Relaxed structures from a DFT study of the asymmetric 50.1° grain boundary (2 -3 0)/(-2 8 -7) (Σ39) in CsCl-type NiAl

They can include metastable forms and reference structures, such as a clean host or a free molecule. Learned potentials proposed many of the starting structures, and made any amorphous part.

A form of the boundary (114 Al and 114 Ni atoms), relaxed in r2SCAN:
228
Lattice="8.5913 0 0.0042 -2.8638 10.3254 0.0108 2.9421 0.6589 30.8684" pbc="T T T"
Al -0.006 3.166 0.382
Al 2.87 3.172 0.382
Al 5.725 3.172 0.38
Ni 1.433 1.187 0.793
Ni 4.299 1.185 0.815
Ni 7.157 1.177 0.8
Al 0.005 9.528 1.192
Al 2.856 9.521 1.184
Al 5.732 9.526 1.19
Ni -1.422 7.539 1.605
Ni 1.429 7.524 1.613
Ni 4.292 7.526 1.603
Al 0.008 5.552 1.992
Al 2.854 5.551 1.987
Al 5.728 5.561 1.99
Ni 1.423 3.543 2.354
Ni 4.303 3.57 2.353
Ni 7.157 3.56 2.355
Al -0.009 1.585 2.795
Al 2.874 1.587 2.785
Al 5.725 1.593 2.799
Ni 1.441 9.941 3.18
Ni 4.293 9.916 3.158
Ni -1.432 9.951 3.18
Al 2.856 7.943 3.577
Al -0.01 7.954 3.582
Al 5.746 7.951 3.568
Ni 1.445 5.976 4.024
Ni 4.266 5.968 3.989
Ni 7.175 5.987 3.962
Al -0.036 3.968 4.324
Al 2.86 3.954 4.296
Al 5.732 3.974 4.319
Ni 1.464 1.969 4.788
Ni 7.135 2.019 4.821
Ni 4.277 1.994 4.859
Al 0.032 10.316 5.144
Al 5.706 10.32 5.148
Al 2.883 10.368 5.143
Ni 1.421 8.348 5.517
Ni 4.313 8.33 5.493
Ni -1.429 8.345 5.646
Al 5.726 6.377 5.914
Al 0.022 6.364 6.003
Ni 1.405 4.302 6.143
Ni 4.296 4.302 6.179
Al 2.889 6.317 6.164
Ni 7.085 4.418 6.315
Al 8.617 2.352 6.75
Al 5.755 2.467 6.89
Ni 1.459 0.395 6.982
Al 2.886 2.464 7.042
Ni 4.332 0.434 7.112
Ni 7.21 0.5 7.143
Al 2.913 8.855 7.329
Al 5.699 8.573 7.655
Al -0.1 8.871 7.717
Ni 7.218 6.573 7.995
Al 0.065 4.503 8.131
Ni 2.666 4.748 8.191
Al 5.134 5.149 8.186
Al 1.329 6.804 8.604
Ni 3.789 7.129 8.623
Ni 7.681 2.26 9.136
Al 9.291 0.402 9.195
Ni 3.04 0.924 9.162
Ni 1.719 9.164 9.225
Al 5.513 1.147 9.298
Ni 4.278 9.66 9.268
Al 1.881 2.942 9.689
Ni 4.418 3.418 9.761
Al 6.791 4.263 10.059
Ni 0.685 4.981 10.317
Al 3.045 5.515 10.375
Ni 5.434 6.233 10.366
Al -0.842 6.932 10.397
Ni 1.506 7.469 10.948
Al 3.834 8.092 10.886
Ni 6.214 8.847 10.934
Al 0.029 9.5 10.945
Al 7.63 0.506 11.302
Ni 2.446 10.053 11.345
Ni 1.463 1.128 11.407
Al 3.818 1.753 11.475
Ni 6.168 2.409 11.542
Al 8.6 3.111 11.776
Ni 2.425 3.763 12.019
Al 4.849 4.44 12.066
Ni 7.251 5.194 12.218
Al 1.028 5.784 12.532
Ni 3.419 6.417 12.619
Al 5.787 7.12 12.642
Ni -0.465 7.825 12.73
Al 1.966 8.412 13.063
Ni 4.361 9.091 13.112
Al 6.725 9.771 13.156
Ni 0.515 10.398 13.256
Al 5.765 0.753 13.438
Ni 8.162 1.413 13.521
Al 1.937 2.053 13.695
Ni 4.305 2.719 13.75
Al 6.703 3.384 13.867
Ni 0.482 4.033 14.122
Al 2.902 4.689 14.279
Ni 5.291 5.396 14.315
Al 7.695 6.081 14.49
Ni 1.521 6.697 14.773
Al 3.89 7.37 14.846
Ni 6.271 8.069 14.878
Al 0.061 8.702 15.045
Ni 2.457 9.351 15.242
Al 4.83 10.03 15.332
Ni 1.479 0.348 15.433
Al 3.855 0.99 15.534
Ni 6.228 1.67 15.624
Al 8.624 2.319 15.821
Ni 2.414 2.951 15.988
Al 4.795 3.651 16.02
Ni 7.164 4.324 16.094
Al 0.99 4.939 16.376
Ni 3.394 5.625 16.551
Al 5.783 6.331 16.587
Ni 8.203 6.988 16.744
Al 1.982 7.637 16.999
Ni 4.38 8.302 17.116
Al 6.748 8.967 17.171
Ni 0.523 9.608 17.345
Al 2.92 10.268 17.428
Ni 8.17 0.623 17.61
Al 1.96 1.249 17.711
Ni 4.324 1.929 17.755
Al 6.718 2.608 17.803
Ni 9.15 3.196 18.136
Al 2.897 3.9 18.225
Ni 5.266 4.604 18.247
Al 7.657 5.236 18.334
Ni 1.434 5.827 18.649
Al 3.836 6.58 18.8
Ni 6.26 7.257 18.847
Al 0.085 7.91 19.091
Ni 2.516 8.612 19.324
Al 4.867 9.268 19.391
Ni 6.239 0.967 19.521
Ni 7.222 9.893 19.459
Al 1.054 10.514 19.564
Al 8.656 1.52 19.921
Ni 2.471 2.174 19.932
Ni 7.179 3.552 19.919
Al 4.851 2.928 19.98
Al 9.527 4.088 20.469
Ni 3.251 4.787 20.5
Al 5.64 5.506 20.491
Ni 8 6.04 20.549
Al 1.894 6.758 20.807
Ni 4.266 7.602 21.105
Al 6.804 8.078 21.177
Ni 4.407 1.361 21.598
Ni 6.966 1.857 21.641
Al 3.172 9.873 21.568
Ni 1.004 8.76 21.73
Ni 5.645 10.097 21.704
Al -0.606 10.618 21.671
Ni 4.896 3.892 22.243
Al 7.356 4.217 22.262
Al 3.551 5.872 22.68
Ni 6.019 6.272 22.675
Al 8.619 6.517 22.735
Ni 1.466 4.448 22.871
Al 8.785 2.15 23.149
Al 2.985 2.447 23.211
Al 5.772 2.166 23.537
Ni 1.475 10.52 23.723
Al 5.799 8.557 23.824
Ni 4.352 10.586 23.754
Ni 7.226 10.625 23.884
Al 2.93 8.554 23.976
Al 0.068 8.669 24.116
Ni 1.6 6.603 24.551
Al 5.796 4.704 24.702
Ni 4.389 6.718 24.687
Ni 7.28 6.718 24.723
Al 8.663 4.656 24.863
Al 2.959 4.644 24.952
Ni 10.114 2.676 25.22
Ni 7.264 2.673 25.349
Ni 4.372 2.691 25.373
Al 2.979 0.701 25.718
Al 5.802 0.653 25.723
Al 8.653 0.705 25.722
Ni 1.549 9.002 26.045
Ni 4.408 9.026 26.007
Ni 7.221 9.052 26.079
Al 2.953 7.047 26.547
Al 8.721 7.053 26.542
Al 5.825 7.067 26.57
Ni 7.24 5.045 26.842
Ni 1.51 5.033 26.904
Ni 4.419 5.053 26.877
Al 2.939 3.07 27.298
Al 5.828 3.077 27.29
Al 8.695 3.066 27.284
Ni 4.392 1.105 27.708
Ni 7.244 1.079 27.686
Ni 10.117 1.07 27.686
Al 2.959 9.428 28.067
Al 5.811 9.433 28.081
Al 8.694 9.436 28.071
Ni 1.528 7.46 28.511
Ni 4.382 7.451 28.513
Ni 7.262 7.478 28.512
Al 2.957 5.46 28.876
Al 5.831 5.47 28.879
Al 8.677 5.468 28.874
Ni 4.393 3.495 29.263
Ni 7.256 3.497 29.253
Ni 10.107 3.482 29.261
Al 2.952 1.495 29.676
Al 5.829 1.499 29.682
Al 8.68 1.493 29.674
Ni 1.528 9.844 30.066
Ni 4.386 9.835 30.051
Ni 7.252 9.834 30.073
Al 2.96 7.849 30.486
Al 5.815 7.848 30.484
Al 8.691 7.854 30.485
Ni 1.51 5.822 30.868
Ni 4.371 5.806 30.869
Ni 7.256 5.874 30.866

A form of the boundary (114 Al and 114 Ni atoms), relaxed in r2SCAN:
228
Lattice="8.5913 0 -0.0012 -2.8638 10.3254 0.0054 3.1505 0.827 30.8934" pbc="T T T"
Ni 1.424 5.148 0.003
Ni -1.432 5.163 0
Al -0.007 3.17 0.371
Al 2.87 3.174 0.366
Al 5.726 3.174 0.366
Ni 1.431 1.186 0.776
Ni 4.301 1.185 0.795
Ni 7.156 1.178 0.785
Al 0.006 9.528 1.194
Al 2.857 9.519 1.194
Al 5.73 9.527 1.195
Ni 1.427 7.528 1.639
Ni 4.298 7.531 1.627
Ni -1.428 7.551 1.612
Al -0.004 5.557 2.008
Al 2.858 5.556 1.99
Al 5.735 5.562 2.002
Ni 1.417 3.549 2.335
Ni 4.31 3.566 2.336
Ni 7.153 3.553 2.358
Al 0 1.583 2.771
Al 2.871 1.584 2.755
Al 5.717 1.584 2.78
Ni -1.432 9.94 3.165
Ni 1.436 9.93 3.179
Ni 4.297 9.918 3.161
Al -0.015 7.945 3.603
Al 2.87 7.945 3.61
Al 5.746 7.947 3.6
Ni 1.441 5.987 4.036
Ni 4.286 5.97 4.001
Ni 7.159 5.985 4.024
Al -0.032 3.973 4.327
Al 2.861 3.958 4.26
Al 5.737 3.97 4.333
Ni 1.477 1.973 4.754
Ni 4.245 1.978 4.812
Ni 7.148 1.988 4.75
Al 0.016 10.307 5.127
Al 2.872 10.349 5.138
Al 5.726 10.32 5.134
Ni 4.343 8.344 5.569
Ni 1.415 8.354 5.55
Ni -1.425 8.34 5.669
Al 0.018 6.363 6.046
Al 5.699 6.383 6.016
Ni 1.449 4.312 6.134
Al 2.878 6.336 6.132
Ni 4.256 4.313 6.157
Ni 7.099 4.385 6.394
Al 5.683 2.404 6.738
Al 8.627 2.377 6.667
Ni 1.461 0.385 6.989
Al 2.86 2.45 7.03
Ni 4.28 0.394 7.094
Ni 7.211 0.506 7.089
Al 2.939 8.853 7.384
Al 5.775 8.718 7.727
Al -0.081 8.832 7.731
Ni 7.189 6.622 8.042
Al 0.178 4.547 8.157
Ni 2.766 4.74 8.188
Al 5.35 4.887 8.176
Ni 4.112 7.011 8.337
Ni 7.186 2.631 8.618
Al 1.527 6.847 8.639
Al 9.067 0.844 9.091
Ni 2.92 0.906 9.142
Ni 1.692 9.231 9.242
Al 5.411 1.177 9.265
Ni 4.252 9.78 9.278
Al 2.116 3.047 9.773
Ni 4.607 3.481 9.908
Al 6.994 4.371 10.149
Ni 0.857 5.074 10.339
Al 3.224 5.581 10.341
Ni 5.576 6.304 10.299
Al -0.702 7.02 10.386
Al 3.93 8.12 10.792
Ni 6.295 8.927 10.813
Ni 1.613 7.534 10.983
Al 0.106 9.568 10.998
Al 7.7 0.517 11.349
Ni 2.538 10.085 11.347
Ni 1.507 1.183 11.377
Al 3.907 1.784 11.517
Ni 6.292 2.462 11.582
Al 8.757 3.2 11.828
Ni 2.587 3.854 12.051
Al 4.991 4.536 12.098
Ni 7.398 5.295 12.259
Al 1.158 5.858 12.563
Ni 3.534 6.505 12.611
Al 5.895 7.21 12.591
Ni -0.366 7.887 12.751
Al 2.059 8.483 13.091
Ni 4.441 9.123 13.121
Al 6.804 9.833 13.142
Ni 0.593 10.46 13.277
Al 5.848 0.804 13.451
Ni 8.243 1.487 13.503
Al 2.033 2.121 13.706
Ni 4.405 2.792 13.778
Al 6.811 3.459 13.874
Ni 0.597 4.116 14.15
Al 3.015 4.77 14.301
Ni 5.404 5.484 14.314
Al 7.798 6.161 14.506
Ni 1.624 6.766 14.801
Al 3.983 7.432 14.86
Ni 6.36 8.134 14.868
Al 0.15 8.778 15.069
Ni 2.55 9.409 15.28
Al 4.924 10.104 15.331
Ni 1.573 0.421 15.447
Al 3.95 1.064 15.563
Ni 6.324 1.758 15.613
Al 8.723 2.39 15.825
Ni 2.513 3.034 16.026
Al 4.89 3.735 16.033
Ni 7.25 4.401 16.092
Al 1.076 5.006 16.387
Ni 3.469 5.683 16.579
Al 5.858 6.397 16.592
Ni 8.276 7.052 16.743
Al 2.062 7.709 17.02
Ni 4.468 8.376 17.115
Al 6.84 9.046 17.187
Ni 0.63 9.68 17.39
Al 3.026 10.364 17.442
Ni 8.281 0.707 17.616
Al 2.069 1.334 17.752
Ni 4.432 2.044 17.772
Al 6.814 2.685 17.802
Ni 9.24 3.28 18.143
Al 2.979 3.958 18.302
Ni 5.339 4.662 18.282
Al 7.715 5.309 18.33
Ni 1.475 5.872 18.635
Al 3.882 6.632 18.795
Ni 6.286 7.313 18.843
Al 0.117 7.967 19.066
Ni 2.582 8.705 19.311
Al 4.966 9.383 19.376
Ni 6.335 1.082 19.546
Ni 7.367 9.984 19.517
Al 1.174 10.65 19.544
Al 8.768 1.599 19.895
Ni 7.26 3.633 19.91
Ni 2.579 2.241 20.08
Al 4.943 3.047 20.102
Al 9.575 4.148 20.508
Ni 3.297 4.864 20.594
Al 5.649 5.587 20.552
Ni 8.016 6.093 20.555
Al 1.88 6.796 20.744
Ni 4.266 7.686 20.985
Al 6.758 8.121 21.121
Ni 4.621 1.387 21.615
Al 3.463 9.991 21.628
Ni 7.181 1.936 21.652
Al -0.193 10.323 21.802
Ni 5.954 10.261 21.752
Al 7.347 4.32 22.254
Ni 1.687 8.536 22.275
Ni 4.761 4.157 22.556
Al 3.523 6.281 22.718
Ni 6.108 6.427 22.705
Al 8.695 6.621 22.737
Ni 1.685 4.546 22.852
Al 8.955 2.335 23.162
Al 3.098 2.449 23.166
Al 5.934 2.314 23.509
Ni 1.663 10.661 23.805
Ni 4.594 10.774 23.799
Al 6.014 8.717 23.864
Ni 7.413 10.782 23.904
Al 0.246 8.791 24.226
Al 3.19 8.763 24.156
Ni 1.775 6.782 24.499
Ni 4.617 6.854 24.736
Al 5.995 4.831 24.761
Al 8.855 4.804 24.847
Ni 7.425 6.855 24.759
Al 3.175 4.784 24.878
Ni 10.298 2.828 25.225
Ni 4.531 2.824 25.325
Ni 7.458 2.813 25.343
Al 3.147 0.847 25.76
Al 6.001 0.818 25.755
Al 8.858 0.86 25.766
Ni 1.725 9.179 26.143
Ni 4.628 9.189 26.082
Ni 7.397 9.194 26.14
Al 3.136 7.197 26.56
Al 6.013 7.209 26.633
Al 8.905 7.195 26.566
Ni 1.715 5.182 26.87
Ni 4.588 5.198 26.892
Ni 7.432 5.18 26.857
Al 3.128 3.221 27.293
Al 6.004 3.222 27.284
Al 8.889 3.222 27.29
Ni 4.576 1.25 27.732
Ni 7.437 1.238 27.714
Ni 10.305 1.227 27.728
Al 3.156 9.583 28.114
Al 6.003 9.584 28.139
Al 8.873 9.584 28.122
Ni 1.72 7.614 28.536
Ni 4.564 7.602 28.558
Ni 7.457 7.619 28.559
Al 3.138 5.606 28.891
Al 6.015 5.611 28.903
Al 8.877 5.61 28.885
Ni 4.575 3.636 29.267
Ni 7.447 3.64 29.254
Ni 10.301 3.617 29.281
Al 3.144 1.641 29.699
Al 6.016 1.649 29.699
Al 8.867 1.639 29.699
Ni 1.718 9.989 30.108
Ni 4.572 9.982 30.098
Ni 7.443 9.982 30.118
Al 3.148 7.993 30.528
Al 6.004 7.993 30.528
Al 8.881 7.998 30.523
Ni 7.45 6.019 30.89

A form of the boundary (113 Al and 113 Ni atoms), relaxed in r2SCAN:
226
Lattice="8.5913 0 -0.0014 -2.8638 10.3254 -0.0093 1.326 5.7514 30.5695" pbc="T T T"
Al 4.296 0 0
Al -1.426 10.306 -0.008
Al 4.284 10.316 0.004
Ni 0.01 8.33 0.421
Ni 2.856 8.302 0.431
Ni 5.737 8.357 0.417
Al 1.422 6.331 0.773
Al -1.428 6.353 0.783
Al 4.314 6.351 0.784
Ni -0.028 4.337 1.243
Ni 2.846 4.353 1.188
Ni 5.773 4.365 1.211
Al 1.423 2.369 1.569
Al 4.3 2.394 1.59
Al 7.138 2.367 1.603
Ni 2.891 0.41 1.949
Ni 5.709 0.4 1.975
Ni 8.556 0.377 1.984
Al -1.402 8.75 2.381
Al 1.447 8.739 2.415
Al 4.258 8.728 2.412
Ni 0.029 6.78 2.744
Ni 2.839 6.721 2.773
Ni 5.76 6.771 2.762
Al 4.352 4.759 3.094
Al 1.378 4.746 3.182
Al 7.214 4.754 3.259
Ni -0.012 2.696 3.584
Ni 2.83 2.794 3.584
Ni 5.705 2.809 3.661
Al 1.457 0.741 3.867
Al 4.253 0.803 3.941
Al 4.196 11.07 3.968
Ni 5.736 9.115 4.35
Ni 0.083 9.11 4.458
Ni 2.76 9.129 4.509
Al -1.378 7.182 4.679
Al 4.303 7.193 4.737
Al 1.443 7.043 4.832
Ni 2.983 5.111 4.909
Ni 5.733 5.125 5.122
Al 1.359 3.273 5.646
Ni 8.644 1.091 5.703
Al 7.094 2.974 5.688
Al 4.156 3.173 5.71
Ni 2.728 1.107 5.817
Ni 5.486 1.185 5.919
Al -1.435 9.442 6.399
Al 4.391 9.392 6.385
Al -0.742 5.402 6.491
Ni 6.075 7.239 6.736
Ni 1.587 5.545 6.793
Ni 0.15 7.689 6.813
Al 4.146 5.788 6.884
Ni 2.685 7.842 6.903
Al 1.34 9.938 7.159
Ni 4.256 11.274 7.732
Al -1.956 11.712 7.813
Ni 3.281 2.024 7.957
Al 5.544 2.684 8.042
Ni 7.933 3.428 8.055
Al 1.718 3.889 8.412
Al 6.293 5.3 8.597
Ni 4.013 4.478 8.738
Ni 0.101 5.904 8.76
Al -1.336 7.928 8.85
Al 2.468 6.487 8.876
Ni 4.778 7.199 8.901
Ni 1.111 8.481 9.135
Al 3.495 9.237 9.077
Ni 5.89 9.93 9.388
Al -0.26 10.521 9.529
Ni 2.132 11.147 9.612
Al 4.492 11.929 9.921
Ni 1.134 2.204 10.059
Al 3.538 2.764 10.249
Ni 5.913 3.562 10.343
Al 8.298 4.206 10.429
Ni 2.107 4.815 10.641
Al 4.486 5.563 10.758
Ni 6.891 6.22 10.768
Al 0.656 6.843 10.94
Ni 3.04 7.544 10.996
Al 5.413 8.178 11.097
Ni -0.812 8.816 11.188
Al 1.585 9.478 11.374
Ni 3.958 10.125 11.493
Al 6.356 10.779 11.693
Ni 0.141 11.416 11.877
Al 2.552 12.099 11.972
Ni 7.798 2.482 12.128
Al 1.614 3.103 12.306
Ni 4.013 3.793 12.431
Al 6.41 4.484 12.545
Ni 0.233 5.126 12.671
Al 2.601 5.802 12.814
Ni 4.994 6.481 12.923
Al 7.361 7.12 13.018
Ni 1.156 7.767 13.161
Al 3.52 8.425 13.268
Ni 5.887 9.067 13.406
Al -0.32 9.713 13.535
Ni 2.065 10.375 13.663
Al 4.449 11.05 13.796
Ni -1.759 11.691 13.971
Al 0.648 12.375 14.109
Ni 5.905 2.723 14.225
Al 8.303 3.396 14.374
Ni 2.113 4.073 14.53
Al 4.506 4.734 14.652
Ni 6.904 5.415 14.773
Al 0.686 6.062 14.907
Ni 3.071 6.718 15.055
Al 5.443 7.368 15.166
Ni 7.82 8.024 15.286
Al 1.606 8.679 15.409
Ni 3.978 9.33 15.52
Al 6.362 9.986 15.668
Ni 0.144 10.633 15.802
Al 2.543 11.313 15.923
Ni 4.936 11.975 16.045
Al -1.254 12.652 16.201
Ni 1.143 13.325 16.35
Al 6.401 3.673 16.466
Ni 8.807 4.357 16.605
Al 2.599 4.998 16.779
Ni 4.983 5.673 16.912
Al 7.369 6.335 17.04
Ni 1.161 6.981 17.169
Al 3.529 7.623 17.307
Ni 5.892 8.281 17.414
Al -0.312 8.928 17.557
Ni 2.055 9.567 17.652
Al 4.447 10.245 17.761
Ni 6.816 10.922 17.904
Al 0.639 11.564 18.03
Ni 3.035 12.255 18.144
Al 5.435 12.945 18.269
Ni -0.749 13.566 18.447
Al 4.497 3.949 18.603
Ni 6.907 4.632 18.698
Al 0.692 5.268 18.883
Ni 3.09 5.922 19.082
Al 5.463 6.57 19.202
Ni 7.861 7.232 19.387
Al 1.635 7.87 19.479
Ni 4.008 8.503 19.58
Al 6.392 9.205 19.635
Ni 0.157 9.828 19.807
Al 2.562 10.485 19.817
Ni 4.941 11.233 19.934
Al -1.25 11.842 20.146
Ni 1.135 12.486 20.232
Al 3.51 13.284 20.326
Ni 5.915 13.844 20.516
Al 2.557 4.118 20.654
Ni 4.916 4.9 20.963
Al 7.308 5.527 21.046
Ni 1.159 6.118 21.187
Ni 5.938 7.567 21.441
Al 3.553 6.811 21.498
Al 8.384 8.12 21.726
Ni 2.27 8.849 21.674
Al 4.58 9.561 21.699
Ni 6.948 10.144 21.815
Ni 3.036 11.57 21.837
Al 0.755 10.748 21.978
Al 5.33 12.159 22.163
Ni -0.885 12.62 22.52
Al 1.505 13.364 22.533
Ni 3.768 14.024 22.618
Al 9.004 4.336 22.762
Ni 2.793 4.774 22.843
Al 5.709 6.11 23.416
Ni 4.363 8.206 23.672
Al 2.903 10.26 23.692
Ni 6.899 8.359 23.763
Ni 0.974 8.809 23.839
Ni 5.461 10.502 23.782
Al 7.79 10.646 24.084
Al 8.484 6.606 24.176
Al 2.658 6.656 24.19
Ni 1.563 14.863 24.656
Ni 4.321 14.941 24.758
Al 5.689 12.775 24.929
Al 2.893 12.874 24.865
Al -0.046 13.074 24.887
Ni -1.595 14.957 24.872
Ni 1.315 10.923 25.453
Al 5.606 9.005 25.743
Ni 4.066 10.937 25.666
Al 2.746 8.855 25.838
Al 8.426 8.866 25.896
Ni 4.288 6.918 26.066
Ni 6.965 6.937 26.117
Ni 1.313 6.933 26.225
Al 2.795 15.245 26.634
Al -0.011 15.303 26.597
Al 5.592 15.307 26.708
Ni 1.343 13.239 26.914
Ni 4.218 13.254 26.991
Ni 7.06 13.352 26.991
Al -0.166 11.294 27.316
Al 5.671 11.302 27.393
Al 2.697 11.289 27.481
Ni 1.289 9.277 27.813
Ni 4.21 9.327 27.802
Ni 7.02 9.268 27.831
Al 2.791 7.32 28.163
Al 5.602 7.308 28.16
Al 8.451 7.298 28.194
Ni 1.339 15.647 28.6
Ni 4.157 15.638 28.626
Ni -1.508 15.671 28.591
Al -0.09 13.681 28.972
Al 2.749 13.654 28.985
Al 5.626 13.679 29.006
Ni 7.077 11.711 29.332
Ni 1.275 11.683 29.364
Ni 4.202 11.695 29.387
Al 2.734 9.697 29.791
Al 5.626 9.717 29.802
Al 8.477 9.695 29.792
Ni 4.193 7.746 30.144
Ni 1.311 7.691 30.158
Ni 7.039 7.718 30.154
